Relaxed crystal structures

AcCdInO4 (P4/nmm), relaxed in r2SCAN:
{"group": "P4/nmm", "origin": 2, "cell": {"a": 4.026, "c": 13.963}, "sites": [["Cd", "2c", 0.25, 0.25, 0.4547], ["In", "2c", 0.25, 0.25, 0.0653], ["Ac", "2c", 0.25, 0.25, 0.7106], ["O", "2a", 0.75, 0.25, 0], ["O", "2c", 0.25, 0.25, 0.2077], ["O", "4f", 0.75, 0.25, 0.3886]]}

AcCdInO4 (Pnma), relaxed in r2SCAN:
{"group": "Pnma", "cell": {"a": 9.977, "b": 3.434, "c": 11.704}, "sites": [["Ac", "4c", 0.7453, 0.25, 0.6535], ["In", "4c", 0.427, 0.25, 0.1091], ["Cd", "4c", 0.4174, 0.25, 0.6062], ["O", "4c", 0.2281, 0.25, 0.1786], ["O", "4c", 0.1205, 0.25, 0.4794], ["O", "4c", 0.511, 0.25, 0.79], ["O", "4c", 0.4126, 0.25, 0.4174]]}

AcCdInO4 (Pnma), relaxed in r2SCAN:
{"group": "Pnma", "cell": {"a": 10.088, "b": 3.427, "c": 11.657}, "sites": [["Ac", "4c", 0.7617, 0.25, 0.6507], ["Cd", "4c", 0.4183, 0.25, 0.1094], ["In", "4c", 0.4318, 0.25, 0.6109], ["O", "4c", 0.194, 0.25, 0.1704], ["O", "4c", 0.1303, 0.25, 0.4673], ["O", "4c", 0.5298, 0.25, 0.7702], ["O", "4c", 0.4161, 0.25, 0.431]]}

AcCdInO4 (Pnma), relaxed in r2SCAN:
{"group": "Pbnm", "cell": {"a": 6.041, "b": 10.099, "c": 6.883}, "sites": [["In", "4a", 0, 0, 0], ["Ac", "4c", 0.0673, 0.3218, 0.25], ["Cd", "4c", 0.9462, 0.6668, 0.25], ["O", "4c", 0.2236, 0.0481, 0.25], ["O", "4c", 0.7546, 0.9866, 0.25], ["O", "8d", 0.3974, 0.2969, 0.023]]}

AcCdInO4 (P21/c), relaxed in r2SCAN:
{"group": "P2_1/c", "cell": {"a": 8.782, "b": 5.886, "c": 8.331, "beta": 106.56}, "sites": [["In", "4e", 0.1806, 0.2454, 0.2962], ["Ac", "4e", 0.173, 0.7654, 0.5596], ["Cd", "4e", 0.4594, 0.2372, 0.6045], ["O", "4e", -0.0123, 0.0102, 0.3002], ["O", "4e", 0.1751, 0.345, 0.5444], ["O", "4e", 0.3232, -0.0458, 0.3912], ["O", "4e", 0.3792, 0.4691, 0.2974]]}

AcCdInO4 (P21/c), relaxed in r2SCAN:
{"group": "P2_1/c", "cell": {"a": 8.933, "b": 5.878, "c": 8.211, "beta": 110.46}, "sites": [["In", "4e", 0.1855, 0.2401, 0.3483], ["Cd", "4e", 0.0833, 0.7488, 0.4813], ["Ac", "4e", 0.573, 0.2461, 0.6745], ["O", "4e", -0.0524, 0.0614, 0.2879], ["O", "4e", 0.1888, 0.4118, 0.5934], ["O", "4e", 0.3065, -0.0476, 0.5073], ["O", "4e", 0.4176, 0.3493, 0.3698]]}

SrAcInO4 (P21/c), no spin, relaxed in r2SCAN:
{"group": "P2_1/c", "cell": {"a": 9.117, "b": 6.13, "c": 8.459, "beta": 102.03}, "sites": [["In", "4e", 0.1587, 0.2503, 0.2999], ["Sr", "4e", 0.1282, 0.7513, 0.4881], ["Ac", "4e", 0.4465, 0.2504, 0.6105], ["O", "4e", -0.0315, 0.0416, 0.2926], ["O", "4e", 0.1627, 0.3414, 0.5517], ["O", "4e", 0.3339, -0.0125, 0.3905], ["O", "4e", 0.3736, 0.4481, 0.3378]]}

AcCdInO4 (Pmc21), relaxed in r2SCAN:
{"group": "Pmc2_1", "cell": {"a": 3.478, "b": 5.956, "c": 9.944}, "sites": [["In", "2a", 0, 0.7293, 0], ["Ac", "2b", 0.5, 0.8279, 0.3205], ["Cd", "2b", 0.5, 0.6813, 0.6712], ["O", "2b", 0.5, 0.9686, 0.0528], ["O", "2b", 0.5, 0.5041, 0.9684], ["O", "2a", 0, 0.1354, 0.2984], ["O", "2a", 0, 0.3983, 0.7025]]}

AcCdInO4 (Pnnm), relaxed in r2SCAN:
{"group": "Pnnm", "cell": {"a": 5.795, "b": 10.781, "c": 6.97}, "sites": [["In", "4e", 0, 0, 0.2575], ["Ac", "4g", 0.0556, 0.3129, 0], ["Cd", "4g", 0.0769, 0.3676, 0.5], ["O", "4g", 0.2279, 0.0649, 0], ["O", "4g", 0.2337, 0.0377, 0.5], ["O", "8h", 0.3275, 0.3239, 0.2729]]}

AcCdInO4 (Pnma), relaxed in r2SCAN:
{"group": "Pbnm", "cell": {"a": 5.762, "b": 11.819, "c": 6.717}, "sites": [["In", "4a", 0, 0, 0], ["Ac", "4c", 0.9897, 0.2793, 0.25], ["Cd", "4c", 0.4481, 0.0852, 0.25], ["O", "4c", 0.8103, 0.0801, 0.25], ["O", "4c", 0.286, 0.4345, 0.25], ["O", "8d", 0.2235, 0.1508, 0.01]]}

AcCdInO4 (P4122), relaxed in r2SCAN:
{"group": "P4_122", "cell": {"a": 6.907, "c": 9.62}, "sites": [["Ac", "4a", 0, 0.2869, 0], ["In", "4b", 0.5, 0.2771, 0], ["Cd", "4c", 0.2458, 0.2458, 0.375], ["O", "8d", -0.0411, 0.2715, 0.2595], ["O", "8d", 0.497, 0.2806, 0.2259]]}

Ac2CdO4 (Fd-3m), no spin, relaxed in r2SCAN:
{"group": "Fd-3m", "origin": 2, "cell": {"a": 10.343}, "sites": [["Cd", "8a", 0.125, 0.125, 0.125], ["Ac", "16d", 0.5, 0.5, 0.5], ["O", "32e", 0.2563, 0.2563, 0.2563]]}

AcCdInO4 (Pnma), relaxed in r2SCAN:
{"group": "Pbnm", "cell": {"a": 5.687, "b": 12.26, "c": 6.897}, "sites": [["Cd", "4a", 0, 0, 0], ["Ac", "4c", 0.9979, 0.2738, 0.25], ["In", "4c", 0.4442, 0.079, 0.25], ["O", "4c", 0.7982, 0.0868, 0.25], ["O", "4c", 0.255, 0.4377, 0.25], ["O", "8d", 0.2644, 0.1555, 0.0248]]}

CdIn2O4 (P4122), relaxed in r2SCAN:
{"group": "P4_122", "cell": {"a": 6.5, "c": 9.139}, "sites": [["Cd", "4a", 0, 0.2414, 0], ["In", "4b", 0.5, 0.2438, 0], ["In", "4c", 0.2574, 0.2574, 0.375], ["O", "8d", -0.0105, 0.2638, 0.2524], ["O", "8d", 0.5155, 0.2631, 0.238]]}

CdIn2O4 (Fd-3m), no spin, relaxed in r2SCAN:
{"group": "Fd-3m", "origin": 2, "cell": {"a": 9.202}, "sites": [["Cd", "8a", 0.125, 0.125, 0.125], ["In", "16d", 0.5, 0.5, 0.5], ["O", "32e", 0.2631, 0.2631, 0.2631]]}

AcCdInO4 (P21/c), relaxed in r2SCAN:
{"group": "P2_1/c", "cell": {"a": 5.67, "b": 6.272, "c": 11.581, "beta": 90.01}, "sites": [["In", "4e", 0.2508, -0.0542, 0.0629], ["Ac", "4e", 0.7257, -0.1232, 0.251], ["Cd", "4e", 0.2483, 0.9625, 0.4347], ["O", "4e", 0.5664, 0.1273, 0.1047], ["O", "4e", 0.9392, 0.7698, 0.0031], ["O", "4e", 0.1377, -0.0061, 0.2416], ["O", "4e", 0.421, 0.6469, 0.1144]]}

AcCdInO4 (Pca21), relaxed in r2SCAN:
{"group": "Pca2_1", "cell": {"a": 6.133, "b": 5.71, "c": 11.812}, "sites": [["In", "4a", 0.956, 0.253, 0.064], ["Cd", "4a", 0.0402, 0.7533, 0.932], ["Ac", "4a", 0.8908, 0.732, 0.2453], ["O", "4a", 0.1568, 0.5534, 0.1151], ["O", "4a", 0.8818, 0.4043, 0.8995], ["O", "4a", 0.7532, 0.9448, 0.0156], ["O", "4a", 0.994, 0.1452, 0.2419]]}

AcCdInO4 (C2/c), relaxed in r2SCAN:
{"group": "C2/c", "cell": {"a": 24.16, "b": 6.368, "c": 5.969, "beta": 104.35}, "sites": [["Cd", "8f", 0.1779, 0.1231, 0.0744], ["In", "8f", 0.1944, 0.3822, 0.5541], ["Ac", "8f", 0.0528, 0.2484, 0.5505], ["O", "4e", 0, 0.4928, 0.25], ["O", "4e", 0, 0.9912, 0.25], ["O", "8f", 0.1366, 0.1449, 0.3688], ["O", "8f", 0.1485, 0.3796, 0.824], ["O", "8f", 0.2459, 0.376, 0.2892]]}
